Relaxed structures: Cmcm ZrTe5(010) on Fm-3m Al(110)

2 cells of ZrTe5(010) on 10 of Al(110), with [100] along [001]; the film is strained by +2.8% and −0.9% in the plane and −0.2% along its normal. The learned potential PET-MAD placed the film on the substrate, for up to three pairs of terminations. DFT then relaxed up to 6 Å on each side of the interface, with the rest of the substrate held and the rest of the film rigid, and the same atoms of each slab alone.

The interface (90 Al, 40 Te and 8 Zr atoms), relaxed in r2SCAN+rVV10:
138
Lattice="0 7.9555 0 -14.0635 0 0 0 0 40.32" pbc="T T F"
Al -11.251 0.001 7.309
Al -8.438 0.001 7.309
Al -5.626 0.001 7.309
Al -2.813 0.001 7.309
Al 0 0.001 7.309
Al -11.251 3.978 7.309
Al -8.438 3.978 7.309
Al -5.626 3.978 7.309
Al -2.813 3.978 7.309
Al 0 3.978 7.309
Al -12.658 1.988 8.628
Al -9.845 1.988 8.628
Al -7.033 1.988 8.628
Al -4.22 1.988 8.628
Al -1.407 1.988 8.628
Al -12.658 5.965 8.628
Al -9.845 5.965 8.628
Al -7.033 5.965 8.628
Al -4.22 5.965 8.628
Al -1.407 5.965 8.628
Al -11.25 3.976 10.101
Al -8.437 3.976 10.101
Al -5.624 3.976 10.101
Al -2.812 3.976 10.101
Al 0.001 3.976 10.101
Al -11.25 7.954 10.101
Al -8.437 7.954 10.101
Al -5.624 7.954 10.101
Al -2.812 7.954 10.101
Al 0.001 7.954 10.101
Al -12.656 1.987 11.47
Al -9.843 1.987 11.47
Al -7.031 1.987 11.47
Al -4.218 1.987 11.47
Al -1.405 1.987 11.47
Al -12.656 5.965 11.47
Al -9.843 5.965 11.47
Al -7.031 5.965 11.47
Al -4.218 5.965 11.47
Al -1.405 5.965 11.47
Al -11.251 0 12.911
Al -8.438 0 12.911
Al -5.625 0 12.911
Al -2.813 0 12.911
Al 0 0 12.911
Al -11.251 3.978 12.911
Al -8.438 3.978 12.911
Al -5.625 3.978 12.911
Al -2.813 3.978 12.911
Al 0 3.978 12.911
Al -12.651 1.989 14.342
Al -4.224 1.989 14.342
Al -1.406 1.989 14.334
Al -12.651 5.967 14.342
Al -4.224 5.967 14.342
Al -1.406 5.967 14.334
Al -9.839 1.989 14.374
Al -7.036 1.989 14.375
Al -9.839 5.967 14.374
Al -7.036 5.967 14.375
Al -2.809 0.001 15.749
Al -0.002 0.001 15.749
Al -2.809 3.979 15.749
Al -0.002 3.979 15.749
Al -11.232 0.001 15.76
Al -8.437 0.001 15.809
Al -5.643 0.001 15.76
Al -11.232 3.979 15.76
Al -8.437 3.979 15.809
Al -5.643 3.979 15.76
Al -12.653 1.99 17.183
Al -4.222 1.99 17.184
Al -1.405 1.99 17.189
Al -12.653 5.968 17.183
Al -4.222 5.968 17.184
Al -1.405 5.968 17.189
Al -9.823 1.99 17.292
Al -7.051 1.99 17.293
Al -9.823 5.968 17.292
Al -7.051 5.968 17.293
Al -11.252 0.001 18.538
Al -5.621 0.001 18.539
Al -11.252 3.979 18.538
Al -5.621 3.979 18.539
Al -8.437 0.001 18.688
Al -2.799 0.002 18.672
Al -0.01 0.002 18.672
Al -8.437 3.979 18.688
Al -2.799 3.98 18.672
Al -0.01 3.979 18.672
Te -13.665 1.992 20.687
Te -3.203 1.992 20.688
Te -13.665 5.97 20.687
Te -3.203 5.97 20.688
Te -8.428 0.004 22.082
Zr -1.401 0.004 22.089
Te -8.428 3.982 22.082
Zr -1.401 3.981 22.089
Te -10.958 1.994 22.819
Te -5.902 1.993 22.829
Te -10.958 5.972 22.819
Te -5.902 5.971 22.829
Te -12.876 0.005 23.835
Te -3.985 0.004 23.843
Te -12.876 3.983 23.835
Te -3.985 3.982 23.843
Te -1.398 1.993 24.32
Te -1.398 5.971 24.32
Zr -8.433 1.994 24.361
Zr -8.433 5.971 24.361
Te -9.816 0.005 26.017
Te -7.06 0.004 26.026
Te -9.816 3.983 26.017
Te -7.06 3.982 26.026
Te -0.027 0 28.109
Te -2.782 3.974 28.112
Te -0.027 3.978 28.109
Te -2.782 7.952 28.112
Te -8.499 1.995 29.457
Te -8.499 5.973 29.457
Zr -1.406 1.987 29.821
Zr -1.406 5.965 29.821
Te -5.817 0.005 30.133
Te -5.817 3.983 30.133
Te -11.039 0.01 30.15
Te -11.039 3.988 30.15
Te -12.833 1.995 31.311
Te -4.032 1.997 31.306
Te -12.833 5.972 31.311
Te -4.032 5.975 31.306
Zr -8.432 0.007 31.665
Zr -8.432 3.985 31.665
Te -1.468 3.973 32.035
Te -1.468 7.951 32.035
Te -9.807 1.997 33.377
Te -7.054 1.995 33.379
Te -9.807 5.975 33.377
Te -7.054 5.973 33.379

The strained slab of Cmcm ZrTe5(010) alone (40 Te and 8 Zr atoms), relaxed in r2SCAN+rVV10:
48
Lattice="0 7.9555 0 -14.0635 0 0 0 0 25.92" pbc="T T F"
Te -2.767 2.001 6.632
Te -0.025 2 6.648
Te -2.767 5.978 6.632
Te -0.025 5.978 6.648
Te -8.409 0.009 7.986
Te -8.409 3.987 7.986
Zr -1.405 0.011 8.349
Zr -1.406 3.989 8.349
Te -11.055 1.999 8.709
Te -5.837 2.001 8.685
Te -11.055 5.977 8.709
Te -5.837 5.979 8.685
Te -4.032 0.012 9.849
Te -4.032 3.991 9.849
Te -12.868 0.011 9.874
Te -12.868 3.989 9.874
Zr -8.435 1.997 10.207
Zr -8.435 5.975 10.207
Te -1.368 2 10.561
Te -1.368 5.978 10.562
Te -9.807 0.007 11.907
Te -7.051 0.007 11.916
Te -9.807 3.985 11.907
Te -7.051 3.985 11.916
Te -0.018 0.003 13.999
Te -2.773 3.977 14.002
Te -0.018 3.98 13.999
Te -2.773 7.955 14.002
Te -8.49 1.997 15.347
Te -8.49 5.975 15.347
Zr -1.397 1.99 15.711
Zr -1.397 5.967 15.711
Te -11.029 0.013 16.04
Te -5.808 0.008 16.023
Te -11.029 3.991 16.04
Te -5.808 3.986 16.023
Te -12.824 1.997 17.201
Te -4.022 2 17.196
Te -12.824 5.975 17.201
Te -4.022 5.977 17.196
Zr -8.423 0.01 17.555
Zr -8.423 3.988 17.555
Te -1.459 3.976 17.925
Te -1.459 7.954 17.925
Te -9.799 2 19.268
Te -7.045 1.997 19.269
Te -9.799 5.977 19.268
Te -7.045 5.975 19.269
